Relaxed structures: amorphous In77Al16Sn7 oxide

A learned potential made each cell by melting and quenching, and DFT then relaxed it at 0 K.

A cell of the glass, with its volume free (Al6In30O60Sn3), relaxed in r2SCAN+rVV10:
99
Lattice="10.8533 0 0 0 10.8533 0 0 0 10.8533" pbc="T T T"
In 7.866 8.134 0.345
In 10.85 6.519 0.424
O 9.679 1.961 0.509
In 4.464 6.304 0.632
O 6.677 1.219 0.743
O 1.908 1.483 0.67
In 2.447 9.008 0.842
O 8.887 10.22 0.787
In 6.443 3.289 1.02
O 6.339 9.448 1.11
In 10.841 0.345 1.212
O 8.207 4.309 1.298
O 0.053 4.489 1.283
O 3.116 4.851 1.318
O 6.35 6.855 1.291
O 4.48 2.456 1.668
O 9.265 7.195 1.706
O 3.988 10.396 1.684
O 3.669 7.684 2.052
O 1.033 9.728 2.195
In 7.49 10.85 2.345
In 2.937 1.064 2.532
In 9.449 3.212 2.534
O 1.234 6.935 2.474
In 1.448 4.899 2.742
In 7.655 5.928 2.673
O 6.099 4.351 2.947
In 5.435 8.563 2.893
O 10.59 1.487 3.095
O 2.276 2.953 3.223
In 4.12 3.992 3.152
In 10.655 8.287 3.244
O 7.886 1.823 3.464
O 8.992 9.656 3.572
Al 2.735 7.357 3.67
O 6.919 7.461 3.909
O 6.028 10.425 3.872
O 0.039 4.293 4.15
O 8.357 4.598 4.23
O 3.022 5.602 4.184
O 4.161 8.061 4.512
O 9.743 6.953 4.634
O 1.52 8.299 4.634
O 2.41 0.594 4.65
In 9.286 0.587 4.684
In 0.917 2.381 4.686
In 6.808 3.259 4.706
O 4.653 3.224 5.095
Al 9.743 5.265 5.089
In 8.238 8.372 5.176
Al 6.191 10.568 5.615
O 10.07 2.141 5.838
O 10.732 10.341 5.861
O 7.894 10.592 6.044
In 3.426 1.646 6.125
In 3.637 4.854 6.241
Al 4.667 7.942 6.159
Sn 1.64 9.517 6.2
O 2.072 3.252 6.31
O 6.045 8.971 6.399
O 5.205 0.795 6.609
O 7.382 2.781 6.601
O 9.751 4.884 6.832
O 5.088 6.351 6.784
O 3.313 8.696 7.012
O 8.775 8.035 7.122
In 10.552 0.914 7.435
O 2.154 5.834 7.385
O 1.908 0.533 7.464
Al 8.507 3.495 7.781
In 0.832 4.306 7.76
O 4.765 3.912 7.893
O 0.828 8.664 7.924
In 5.892 2.117 8.129
In 7.387 9.237 8.053
O 7.605 4.989 8.3
O 10.131 2.775 8.411
In 9.067 6.467 8.409
Sn 5.732 5.595 8.648
In 2.524 7.497 8.612
O 9.395 10.496 8.675
O 7.637 2.525 9.159
Al 10.607 9.252 9.189
O 7.095 7.436 9.276
O 6.544 10.671 9.267
O 1.832 3.144 9.402
In 2.367 0.62 9.54
O 10.572 5.315 9.471
O 4.302 6.746 9.475
O 4.37 1.536 9.713
O 9.719 7.923 9.93
O 3.588 9.738 9.997
In 8.3 0.835 10.152
O 0.755 10.26 10.232
In 10.829 3.352 10.402
O 5.335 4.471 10.507
O 1.743 7.404 10.553
In 3.441 3.24 10.779
Sn 5.173 10.762 10.842

A cell of the glass, with its volume free (Al6In30O60Sn3), relaxed in r2SCAN+rVV10:
99
Lattice="10.8238 0 0 0 10.8238 0 0 0 10.8238" pbc="T T T"
O 7.71 2.36 0.189
In 5.595 2.674 0.21
O 3.646 3.71 0.254
O 10.19 4.502 0.335
In 8.141 4.578 0.28
O 8.489 6.804 0.316
O 0.575 7.486 0.289
O 1.089 10.22 0.42
O 4.936 0.766 0.516
In 4.511 5.683 0.489
In 10.017 9.136 0.471
In 2.46 8.623 0.777
O 9.223 0.2 1.008
O 7.274 9.293 1.13
O 6.238 4.513 1.155
In 0.255 1.185 1.301
O 2.16 1.932 1.418
In 10.397 6.223 1.637
O 5.478 7.244 1.613
O 3.52 10.156 1.892
Al 3.051 3.356 2.02
Sn 7.494 7.544 2.03
O 4.663 2.567 2.341
O 9.654 8.205 2.322
Al 4.574 0.755 2.398
In 8.078 1.324 2.415
O 3.764 5.032 2.449
O 8.394 5.692 2.523
O 10.022 2.379 2.673
O 2.275 7.976 2.829
O 6.236 0.454 2.925
Sn 5.754 4.091 3.188
O 0.276 5.263 3.289
In 4.164 7.053 3.326
O 7.467 3.109 3.421
O 0.753 10.672 3.441
O 2.128 3.323 3.798
Sn 2.713 9.808 3.784
In 9.175 4.292 3.911
O 3.653 0.762 3.997
O 7.529 8.258 4.023
In 9.9 9.395 3.999
O 5.749 5.871 4.207
O 4.595 8.892 4.195
O 8.661 0.228 4.281
In 0.474 1.856 4.276
Al 1.613 4.93 4.381
In 6.334 9.97 4.489
O 4.909 3.554 4.917
O 3.036 5.983 4.901
O 9.821 2.928 5.391
In 3.372 2.218 5.542
In 7.161 6.873 5.568
O 2.221 9.201 5.604
Al 4.398 5.066 5.724
O 8.47 5.329 5.679
O 10.389 8.345 5.68
O 0.777 5.359 5.894
In 8.443 1.465 6.012
O 1.44 1.563 6.036
In 1.456 7.329 5.961
O 6.841 10.631 6.402
O 5.569 5.969 6.773
O 3.966 0.782 6.935
O 3.499 4.026 6.89
O 7.079 2.668 6.963
In 9.926 4.954 7.07
O 7.845 8.184 7.163
O 4.925 8.903 7.266
In 10.074 9.22 7.544
In 3.02 9.822 7.495
O 9.429 0.555 7.658
In 5.757 1.233 7.689
O 2.471 7.446 7.797
Al 6.582 9.324 7.784
In 0.607 1.407 7.938
In 6.372 4.363 7.966
O 1.056 10.126 8.133
O 10.338 3.341 8.192
O 10.289 6.868 8.2
In 4.506 7.222 8.462
In 3.286 3.725 8.934
O 5.3 2.787 8.985
O 8.011 5.11 8.962
O 6.739 10.73 9.042
O 2.324 1.867 9.065
In 8.269 7.238 9.119
O 4.899 5.345 9.252
In 1.286 6.655 9.331
O 6.3 8.118 9.299
O 9.151 9.294 9.442
O 1.482 4.633 9.506
In 8.662 0.781 9.77
Al 0.091 3.588 9.838
O 3.674 9.674 9.833
O 10.589 1.845 10.154
O 3.197 7.052 10.437
In 2.847 0.644 10.624
In 5.68 9.638 10.727

A cell of the glass, with its volume free (Al6In30O60Sn3), relaxed in r2SCAN+rVV10:
99
Lattice="11.0245 0 0 0 11.0245 0 0 0 11.0245" pbc="T T T"
O 2.325 8.262 0.042
O 4.646 10.043 0.047
O 0.39 3.139 0.118
O 2.957 1.674 0.237
O 2.536 5.277 0.249
O 7.789 3.307 0.714
In 0.587 9.201 0.67
In 0.944 1.185 0.781
In 9.658 6.604 0.76
O 7.743 9.384 0.788
O 4.697 3.519 0.973
O 6.176 1.16 1.15
In 9.718 3.025 1.47
O 9.873 0.994 1.565
In 7.972 0.177 1.81
In 1.392 4.564 1.796
O 10.344 4.976 1.825
In 3.658 9.526 1.8
O 10.939 7.812 1.914
O 8.075 6.59 1.97
O 1.631 10.534 1.962
Sn 6.31 3.019 2.052
In 3.472 2.116 2.24
O 1.427 2.544 2.647
In 7.157 8.257 2.588
O 5.192 8.525 2.671
O 3.907 0.313 3.205
O 6.873 4.504 3.222
O 8.341 9.799 3.306
In 8.785 5.338 3.486
O 2.062 5.447 3.468
O 2.787 8.493 3.474
O 7.356 1.655 3.558
O 4.833 2.929 3.652
O 9.619 3.314 3.709
In 1.101 7.262 3.672
O 10.248 6.597 4.337
In 2.239 10.418 4.282
O 6.542 7.043 4.427
In 5.484 1.141 4.618
In 0.559 2.435 4.615
In 5.405 5.025 4.582
Al 8.677 2.15 4.679
In 9.768 9.985 4.69
O 10.001 0.992 4.83
In 4.683 8.291 4.766
O 0.593 9.149 4.894
O 5.755 10.216 5.098
O 1.892 1.06 5.451
O 8.508 5.28 5.616
O 4.138 6.203 5.761
O 0.642 3.963 5.992
O 3.28 9.473 5.981
Sn 10.507 5.635 6.093
In 7.65 7.482 6.103
O 1.299 6.547 6.17
O 8.534 9.381 6.235
O 8.342 2.637 6.347
O 6.067 4.146 6.303
O 3.548 3.109 6.576
In 2.575 4.934 6.698
O 5.697 1.471 6.77
In 1.64 8.495 6.789
Al 7.722 4.297 6.945
O 5.782 8.289 6.867
O 9.816 7.36 7.132
In 5.288 10.349 7.128
In 2.716 1.394 7.391
Al 5.141 3.22 7.553
O 7.312 6.043 7.742
Al 9.467 9.231 7.736
O 9.714 4.753 7.869
In 5.154 6.61 7.915
O 0.244 9.557 7.887
In 7.836 1.403 8.03
O 0.855 1.541 8.337
O 2.781 7.499 8.329
O 9.312 10.985 8.26
O 3.593 10.754 8.409
O 4.409 4.803 8.455
O 6.92 3.402 8.572
Al 11.001 0.08 8.743
O 1.655 4.617 8.708
Sn 9.038 6.496 8.797
O 4.312 2.317 8.974
In 11.014 3.365 8.985
O 8.471 8.439 9.024
O 6.44 11.02 8.999
O 9.16 2.513 9.494
O 5.329 7.833 9.613
In 3.574 9.006 9.586
In 1.707 6.486 9.831
Al 7.959 3.706 10.015
O 10.699 6.985 10.009
In 6.788 9.201 10.057
In 3.525 3.836 10.189
O 8.471 5.378 10.321
In 4.895 0.94 10.396
O 0.354 10.748 10.405

A cell of the glass, with its volume free (Al6In30O60Sn3), relaxed in r2SCAN+rVV10:
99
Lattice="10.9074 0 0 0 10.9074 0 0 0 10.9074" pbc="T T T"
O 5.097 4.375 0.06
O 1.917 10.151 0.174
O 7.128 6.602 0.344
In 6.024 8.467 0.414
In 9.108 5.78 0.548
O 2.076 7.37 0.614
In 6.229 2.654 0.694
O 9.615 7.884 0.7
In 0.586 8.743 0.931
In 3.422 0.471 1.033
Sn 8.714 9.803 1.064
O 2.289 4.748 1.241
O 0.289 1.824 1.488
O 8.132 0.696 1.679
O 4.922 1.548 1.965
In 3.624 6.195 2.037
O 9.839 4.454 2.08
O 4.772 7.918 2.083
O 7.134 9.192 2.106
In 9.195 2.404 2.192
In 0.967 3.672 2.426
O 7.209 2.935 2.48
O 10.42 9.807 2.506
O 2.569 10.743 2.911
In 6.615 0.781 3.263
O 7.534 5.898 3.314
In 0.644 0.639 3.425
O 10.684 7.032 3.425
O 4.603 5.1 3.482
In 6.729 7.742 3.514
O 2.582 7.163 3.66
In 3.621 9.016 3.712
O 2.039 2.43 3.785
O 10.232 2.13 3.993
In 6.415 4.149 3.968
In 9.405 5.322 4.106
In 3.774 1.337 4.199
O 0.63 4.784 4.245
O 5.063 10.532 4.19
Sn 10.174 8.74 4.292
O 5.589 2.284 4.623
Al 1.252 6.445 4.556
O 8.261 8.673 4.738
O 8.013 0.601 4.753
O 5.191 7.958 4.872
O 8.263 3.823 5.07
O 0.117 10.32 5.141
In 4.375 6.069 5.346
In 1.597 3.446 5.708
O 2.817 9.651 5.664
O 2.41 5.494 5.849
O 0.53 7.615 5.754
In 9.101 2.002 5.898
O 5.748 4.642 6.068
O 9.002 6.268 6.053
O 3.233 2.086 6.168
In 7.619 10.075 6.2
In 4.666 9.493 6.539
In 5.551 2.473 6.727
O 10.731 3.075 6.714
O 5.948 0.327 6.991
In 7.693 4.899 6.955
Al 10.253 6.998 6.999
In 1.076 9.586 6.951
O 4.234 7.16 7.2
O 8.899 0.313 7.358
O 7.504 2.796 7.541
O 6.479 8.67 7.474
O 9.982 8.588 7.643
O 0.368 5.808 7.752
In 2.355 6.431 7.788
In 2.765 1.313 8.082
O 0.985 0.301 8.334
Al 5.645 7.311 8.253
O 1.872 3.34 8.397
O 3.874 10.382 8.357
O 1.787 8.292 8.476
Sn 10.856 4.006 8.584
O 8.955 4.571 8.591
O 6.447 5.794 8.587
O 4.614 2.284 8.661
In 9.179 9.951 8.899
In 5.809 0.262 9.151
Al 8.228 2.932 9.253
O 9.972 2.414 9.609
O 2.801 5.583 9.61
O 4.859 7.711 9.778
In 3.184 8.995 9.821
In 3.464 3.64 9.874
O 7.096 1.664 9.989
O 7.544 9.657 10.209
Al 6.47 5.305 10.284
In 0.572 1.085 10.355
O 0.031 5.216 10.449
O 2.594 1.841 10.571
O 7.721 4.062 10.679
O 10.193 10.34 10.668
Al 1.611 5.804 10.863
O 4.827 10.244 10.866

A cell of the glass, with its volume free (Al6In30O60Sn3), relaxed in r2SCAN+rVV10:
99
Lattice="10.861 0 0 0 10.861 0 0 0 10.861" pbc="T T T"
O 10.053 8.139 0.075
In 4.151 5.126 0.251
O 1.734 9.723 0.251
O 4.651 3.057 0.488
O 7.632 9.617 0.472
In 6.14 1.719 0.724
O 10.316 4.095 0.719
O 5.159 8.613 0.796
In 9.527 6.214 0.93
O 10.191 0.055 1.023
O 2.352 4.485 1.15
O 0.619 6.796 1.421
In 3.481 9.44 1.562
O 5.304 5.876 1.728
In 0.369 9.057 1.78
In 3.107 2.491 1.869
In 6.347 7.64 2.147
In 8.475 10.605 2.234
O 3.637 0.515 2.278
Al 10.706 3.515 2.304
O 8.18 6.637 2.435
O 6.987 1.205 2.501
O 1.192 2.451 2.639
O 9.442 2.445 2.811
O 2.204 8.284 2.832
In 1.81 6.094 2.894
O 7.255 9.262 3.274
O 0.057 4.839 3.409
O 9.948 8.731 3.4
O 4.327 3.162 3.484
In 5.211 5.076 3.591
O 1.068 10.506 3.572
O 4.543 9.356 3.803
In 0.07 1.366 4.018
In 7.868 2.356 4.146
In 3.021 10.746 4.225
O 3.392 5.924 4.281
O 6.109 6.945 4.27
In 8.343 7.676 4.288
O 9.03 0.488 4.474
In 0.749 8.669 4.719
O 6.438 3.853 4.761
In 6.204 10.274 4.771
O 0.904 6.603 4.976
Al 4.904 2.6 5.083
Al 10.445 5.2 5.063
In 4.281 7.815 5.223
O 6.302 1.389 5.382
O 9.191 3.703 5.364
O 3.65 1.342 5.464
O 9.16 6.321 5.693
O 2.472 9.275 5.825
O 0.671 1.982 5.924
O 8.045 9.303 5.933
Al 9.195 10.661 6.109
In 2.437 5.366 6.178
O 4.056 3.774 6.303
In 7.563 4.788 6.287
O 10.736 9.848 6.306
O 5.428 9.159 6.44
O 0.482 4.719 6.613
In 2.482 2.225 6.923
O 3.664 6.773 6.916
O 6.643 6.484 7.104
O 8.74 1.171 7.161
In 10.099 2.85 7.171
Sn 6.989 8.475 7.473
Sn 1.452 9.662 7.621
O 6.463 3.638 7.734
In 10.214 6.344 7.827
In 6.841 1.489 8.104
Al 4.633 3.731 8.091
O 8.964 4.521 8.095
O 0.953 7.767 8.118
O 1.856 0.726 8.224
O 4.712 1.885 8.293
O 2.709 3.76 8.453
O 8.65 7.71 8.458
O 3.2 9.436 8.728
O 7.123 10.177 8.728
In 3.993 7.499 8.766
O 10.688 10.278 9.009
In 6.915 5.831 9.061
O 4.905 5.199 9.164
O 5.991 7.968 9.287
O 10.669 2.442 9.36
In 3.575 0.583 9.461
O 0.232 5.631 9.608
In 8.982 9.409 9.747
O 7.564 2.017 10.076
In 8.937 3.546 10.079
In 1.328 3.916 10.127
In 1.133 7.46 10.25
Sn 0.56 0.649 10.364
Al 6.13 9.48 10.387
O 3.085 6.878 10.482
O 5.2 0.119 10.587
O 2.153 1.784 10.738
O 7.944 5.299 10.7
